Relaxed surfaces of La3RuN5 (P4/ncc)

Miller indices refer to the conventional cell with roughly a = 6.9 Å, c = 11.6 Å. A slab's termination, or an adsorbate's site, needn't be the most stable one. Unless it was free, the lattice is the bulk crystal's, which may come from another functional.

A (101) slab (24 La, 40 N and 8 Ru atoms), relaxed in r2SCAN+rVV10:
72
Lattice="6.926 0 0 0 13.4966 0 0 0 27.7076" pbc="T T F"
N 3.265 2.39 8.316
N 6.767 8.549 8.422
N 5.272 0.05 8.635
La 3.187 12.793 8.839
La 6.426 5.961 9.061
N 4.318 10.478 9.142
N 0.716 3.792 9.192
Ru 1.923 2.37 9.403
Ru 5.347 8.985 9.411
La 5.528 2.13 9.475
N 1.065 0.794 9.716
N 4.3 7.47 9.696
La 1.966 9.007 9.726
La 6.571 12.093 9.79
La 3.071 5.334 9.965
N 1.794 11.201 10.386
N 5.144 4.739 10.619
N 0.879 6.644 10.786
N 2.586 2.857 11.053
N 6.052 9.425 11.079
N 3.863 13.438 11.184
La 0.499 4.139 11.914
La 3.967 10.922 11.881
N 6.166 1.997 12.053
N 2.75 8.79 12.191
Ru 5.145 0.466 12.383
La 1.716 0.702 12.355
Ru 1.725 7.202 12.394
La 5.14 7.44 12.436
N 6.326 12.547 12.424
N 2.761 5.678 12.595
La 3.999 3.609 12.849
La 0.48 10.377 12.825
N 2.583 11.801 13.749
N 1.732 2.884 13.819
N 0.702 7.812 13.826
N 6.215 4.948 13.878
N 5.185 9.876 13.885
N 4.334 0.96 13.955
La 6.438 2.385 14.879
La 2.918 9.153 14.856
N 4.156 7.084 15.112
N 0.592 0.215 15.279
La 1.777 5.323 15.27
Ru 5.193 5.56 15.31
La 5.202 12.059 15.35
Ru 1.773 12.296 15.321
N 4.166 3.973 15.513
N 0.751 10.765 15.652
La 2.951 1.84 15.823
La 6.419 8.623 15.79
N 3.054 12.82 16.52
N 0.865 3.336 16.625
N 4.332 9.905 16.651
N 6.041 6.119 16.917
N 1.775 8.024 17.087
N 5.123 1.562 17.318
La 3.847 7.428 17.739
La 0.347 0.67 17.914
La 4.952 3.756 17.978
N 2.617 5.293 18.007
N 5.852 11.969 17.988
La 1.39 10.632 18.229
Ru 1.571 3.776 18.294
Ru 4.994 10.393 18.301
N 6.201 8.97 18.512
N 2.599 2.284 18.563
La 0.492 6.802 18.643
La 3.731 13.466 18.866
N 1.645 12.712 19.069
N 0.15 4.213 19.282
N 3.652 10.374 19.388

A (101) slab (24 La, 40 N and 8 Ru atoms), relaxed in r2SCAN+rVV10:
72
Lattice="6.926 0 0 0 13.4966 0 0 0 27.3504" pbc="T T F"
N 4.72 4.545 8.114
N 6.707 8.899 8.179
N 5.043 0.187 8.423
La 6.341 5.906 8.611
La 3.061 12.773 8.74
N 0.754 3.84 9.005
N 4.237 10.542 9.022
La 5.294 2.404 9.116
Ru 5.323 9.074 9.234
Ru 1.707 2.369 9.41
N 4.3 7.595 9.417
La 3.183 5.305 9.514
La 1.937 9.081 9.509
La 6.435 12.213 9.544
N 1.054 0.743 9.563
N 1.659 11.184 10.32
N 3.06 2.907 10.482
N 0.87 6.855 10.605
N 5.977 9.483 10.904
N 5.185 5.15 10.977
N 3.826 13.335 11.056
N 6.018 2.085 11.745
La 0.482 4.173 11.731
La 3.947 10.902 11.787
N 2.794 8.721 11.992
Ru 5.137 0.53 12.135
La 5.217 7.264 12.087
Ru 1.691 7.216 12.196
N 6.325 12.613 12.206
La 1.703 0.557 12.252
La 3.979 3.679 12.638
La 0.451 10.413 12.632
N 2.524 5.693 12.695
N 1.717 2.643 13.422
N 0.562 7.89 13.491
N 2.528 11.829 13.585
N 4.388 0.939 13.766
N 6.353 4.878 13.86
N 5.199 10.125 13.928
La 6.465 2.355 14.719
N 4.392 7.075 14.657
La 2.936 9.089 14.713
N 0.591 0.155 15.146
La 5.213 12.211 15.098
Ru 5.225 5.552 15.155
Ru 1.779 12.238 15.215
La 1.699 5.504 15.264
N 4.121 4.047 15.359
La 2.969 1.866 15.564
La 6.433 8.595 15.619
N 0.897 10.684 15.606
N 3.09 12.929 16.294
N 0.939 3.285 16.446
N 1.73 7.619 16.375
N 6.046 5.913 16.746
N 3.857 9.86 16.868
N 5.256 1.584 17.03
La 0.481 0.555 17.807
La 4.979 3.687 17.842
La 3.733 7.462 17.837
N 5.862 12.024 17.788
N 2.616 5.173 17.934
Ru 5.209 10.399 17.941
Ru 1.593 3.693 18.117
La 1.622 10.364 18.235
N 2.678 2.226 18.328
N 6.162 8.928 18.347
La 3.855 13.492 18.61
La 0.575 6.862 18.74
N 1.873 12.581 18.928
N 0.209 3.869 19.172
N 2.196 8.223 19.236

A (100) slab (24 La, 40 N and 8 Ru atoms), relaxed in r2SCAN+rVV10:
72
Lattice="6.926 0 0 0 11.584 0 0 0 30.4601" pbc="T T F"
La 2.816 2.88 8.187
La 0.646 8.672 8.187
N 3.977 0.999 9.071
N 6.411 6.791 9.071
N 3.753 4.785 9.244
N 6.634 10.578 9.244
Ru 5.241 0.012 9.972
N 1.739 2.567 9.959
Ru 5.146 5.804 9.972
N 1.722 8.36 9.959
La 1.824 0.098 10.359
La 1.637 5.89 10.359
N 6.107 4.667 11.049
N 4.281 10.459 11.049
N 6.016 1.126 11.224
N 4.371 6.918 11.223
La 4.088 2.921 11.286
La 6.299 8.713 11.286
La 0.455 2.893 12.193
La 3.006 8.685 12.193
N 2.584 4.595 12.419
N 0.877 10.387 12.419
N 2.774 1.16 12.564
N 0.687 6.952 12.564
La 5.204 5.706 13.413
La 5.183 11.498 13.413
N 5.187 3.238 13.508
N 5.2 9.03 13.508
Ru 1.748 5.789 13.571
Ru 1.712 11.581 13.571
N 0.575 1.185 14.359
N 2.886 6.977 14.359
La 2.943 2.893 14.733
N 0.842 4.662 14.668
La 0.518 8.685 14.732
N 2.618 10.454 14.668
La 6.406 2.899 15.728
La 3.981 8.691 15.728
N 4.305 1.13 15.792
N 6.081 6.922 15.792
N 4.038 4.607 16.101
N 6.349 10.399 16.101
Ru 5.211 0.003 16.889
Ru 5.175 5.795 16.889
La 1.741 0.086 17.047
N 1.724 2.554 16.952
La 1.72 5.878 17.047
N 1.737 8.346 16.952
N 6.237 4.632 17.896
N 4.15 10.424 17.896
N 6.047 1.197 18.041
N 4.34 6.989 18.041
La 3.918 2.899 18.267
La 6.469 8.691 18.268
La 0.625 2.871 19.174
N 2.553 4.666 19.236
La 2.836 8.663 19.174
N 0.908 10.458 19.237
N 2.644 1.125 19.411
N 0.818 6.917 19.411
La 5.287 5.694 20.101
La 5.1 11.486 20.101
N 5.202 3.225 20.501
Ru 1.778 5.78 20.489
N 5.185 9.016 20.501
Ru 1.683 11.572 20.489
N 0.29 1.007 21.216
N 3.171 6.798 21.216
N 0.514 4.793 21.389
N 2.948 10.585 21.389
La 6.279 2.912 22.273
La 4.109 8.704 22.273

A (111) slab (36 La, 60 N and 12 Ru atoms), relaxed in r2SCAN+rVV10:
108
Lattice="9.7948 0 0 4.8974 12.5767 0 0 0 29.1725" pbc="T T F"
Ru 2.518 3.44 8.053
N 4.069 4.218 8.161
La 9.934 9.657 8.317
La 7.415 0.041 8.392
N 7.785 8.395 8.391
N 10.813 4.288 8.49
N 9.632 11.816 8.718
N 2.501 1.864 8.85
La 5.617 5.917 9.041
La 9.141 5.966 9.025
N 9.488 0.307 9.213
N 12.213 10.408 9.275
N 7.45 4.499 9.424
La 7.367 12.157 9.354
N 10.907 7.717 9.738
La 9.891 2.416 10.108
N 3.993 7.625 10.061
Ru 12.384 8.725 10.126
Ru 7.361 8.754 10.096
La 4.752 2.53 10.243
N 6.852 1.052 10.5
La 2.435 5.488 10.515
N 6.128 10.021 10.519
N 8.858 9.65 10.766
N 4.829 4.853 10.995
N 7.093 7.213 10.997
La 14.04 11.372 11.165
N 9.754 5.473 11.312
La 10.47 11.418 11.278
N 3.721 0.429 11.535
N 2.313 3.16 11.533
La 7.341 4.821 11.769
N 12.176 9.371 11.863
N 0.982 0.394 12.102
Ru 7.298 1.519 12.244
Ru 2.428 1.501 12.339
La 9.862 7.741 12.263
La 4.911 7.899 12.437
N 8.71 2.661 12.528
N 2.572 6.352 12.832
La 7.363 10.752 12.794
N 5.872 2.535 12.853
N 12.423 12.52 13.131
N 4.927 10.174 13.397
La 4.166 4.194 13.461
La 10.461 4.187 13.457
N 7.552 8.463 13.749
N 9.813 10.889 13.667
N 5.926 5.871 13.982
N 2.672 1.961 14.079
La 12.281 10.221 14.125
N 8.768 5.687 14.328
La 4.899 0.518 14.618
La 9.79 0.608 14.55
Ru 7.369 6.84 14.58
Ru 12.216 6.863 14.591
N 10.816 8.014 14.843
La 7.305 3.481 15.046
N 7.117 11.739 15.092
N 3.865 7.83 15.188
N 2.24 5.238 15.42
N 9.773 2.813 15.505
La 5.625 9.509 15.71
La 9.125 9.516 15.714
N 4.864 3.528 15.774
N 7.162 1.181 16.04
N 7.218 7.348 16.338
N 13.714 11.168 16.317
La 2.428 2.951 16.378
N 10.876 11.04 16.645
La 4.88 5.803 16.734
Ru 7.363 12.202 16.832
La 9.724 5.961 16.908
Ru 12.288 12.183 16.927
N 3.914 0.728 17.064
N 7.41 4.33 17.308
La 12.245 8.881 17.402
N 1.172 0.694 17.636
N 7.478 10.541 17.635
La 9.116 2.285 17.892
N 9.832 8.229 17.859
La 5.545 2.329 18.006
N 2.697 6.488 18.174
N 4.962 8.849 18.177
N 10.727 4.052 18.405
N 7.837 0.073 18.671
N 3.661 3.678 18.652
La 7.356 8.214 18.656
La 5.04 11.172 18.929
Ru 7.201 4.977 19.045
Ru 2.429 4.947 19.075
N 5.797 6.076 19.11
La 9.693 11.285 19.064
N 8.678 5.985 19.432
N 12.135 9.202 19.747
La 2.423 1.545 19.821
N 7.373 3.294 19.895
N 5.201 0.818 19.957
La 10.444 7.735 20.146
La 4.175 7.785 20.13
N 7.29 11.837 20.32
N 9.953 1.886 20.454
N 8.772 9.413 20.68
La 7.275 1.084 20.778
N 11.8 5.307 20.78
La 9.651 4.045 20.854
N 5.72 9.485 21.013
Ru 7.272 10.262 21.118

A (102) slab (36 La, 60 N and 12 Ru atoms), relaxed in r2SCAN+rVV10:
108
Lattice="6.926 0 0 0 18.0573 0 0 0 28.3483" pbc="T T F"
La 3.849 2.393 7.393
La 6.535 11.421 7.393
N 2.581 0.736 8.065
N 0.878 9.765 8.065
N 3.971 4.749 8.241
N 6.411 13.774 8.247
N 4.418 7.819 8.481
N 5.968 16.846 8.482
Ru 4.939 6.167 8.645
Ru 5.446 15.194 8.646
La 1.654 5.901 8.957
La 1.804 14.93 8.957
N 5.161 1.863 9.057
N 5.224 10.891 9.057
La 0.554 0.745 9.213
La 2.904 9.774 9.213
N 0.77 3.539 9.462
N 2.689 12.568 9.463
La 6.51 8.937 9.809
La 3.875 17.966 9.808
N 6.057 6.028 10.118
N 4.327 15.057 10.119
N 1.809 7.609 10.388
N 1.65 16.637 10.389
La 5.312 3.489 10.734
La 5.074 12.519 10.734
Ru 1.75 3.332 10.926
Ru 1.709 12.361 10.926
N 2.515 1.744 11.007
N 0.944 10.773 11.007
N 2.837 4.821 11.146
N 0.623 13.85 11.147
La 3.959 7.036 11.604
La 6.426 16.065 11.604
N 6.452 0.687 11.68
N 3.933 9.715 11.68
La 0.461 6.282 12.299
La 2.998 15.311 12.299
N 0.651 3.584 12.371
N 2.808 12.613 12.371
N 6.301 8.438 12.769
N 4.084 17.467 12.77
Ru 5.236 0.809 13.014
Ru 5.149 9.838 13.013
La 1.703 0.787 13.223
N 4.404 2.428 13.226
La 1.756 9.815 13.223
N 5.981 11.456 13.226
N 5.228 5.563 13.29
N 5.157 14.591 13.29
N 2.583 7.249 13.648
N 0.876 16.278 13.648
La 2.997 4.351 13.821
La 0.462 13.38 13.821
La 6.46 3.601 14.527
La 3.925 12.63 14.527
N 6.046 0.703 14.701
N 4.339 9.731 14.7
N 1.765 2.389 15.059
N 0.941 5.524 15.123
La 5.166 7.166 15.125
N 1.694 11.418 15.058
N 2.518 14.553 15.123
La 5.219 16.194 15.125
Ru 1.773 7.143 15.335
Ru 1.686 16.172 15.335
N 0.621 8.543 15.578
N 2.838 17.571 15.579
La 3.924 1.67 16.049
N 4.114 4.368 15.977
La 6.461 10.698 16.049
N 6.271 13.396 15.977
La 0.496 0.917 16.745
N 2.989 7.265 16.669
La 2.963 9.945 16.744
N 0.47 16.295 16.668
N 6.3 3.131 17.202
N 4.086 12.159 17.201
N 5.978 6.208 17.341
N 4.407 15.236 17.341
Ru 5.213 4.62 17.423
Ru 5.172 13.649 17.423
La 1.849 4.463 17.614
La 1.611 13.491 17.615
N 5.272 0.344 17.96
N 5.112 9.372 17.959
N 2.594 1.925 18.23
N 0.864 10.953 18.23
La 0.412 8.044 18.54
La 3.047 17.073 18.54
N 4.233 4.414 18.886
N 6.152 13.442 18.886
La 4.017 7.207 19.136
La 6.367 16.236 19.135
N 1.698 6.089 19.292
N 1.761 15.118 19.291
La 5.117 2.052 19.392
La 5.267 11.08 19.391
Ru 1.476 1.786 19.704
Ru 1.983 10.815 19.702
N 0.955 0.133 19.867
N 2.505 9.163 19.867
N 0.508 3.204 20.107
N 2.948 12.236 20.102
N 6.044 7.216 20.284
N 4.341 16.245 20.283
La 0.386 5.56 20.955
La 3.072 14.589 20.955
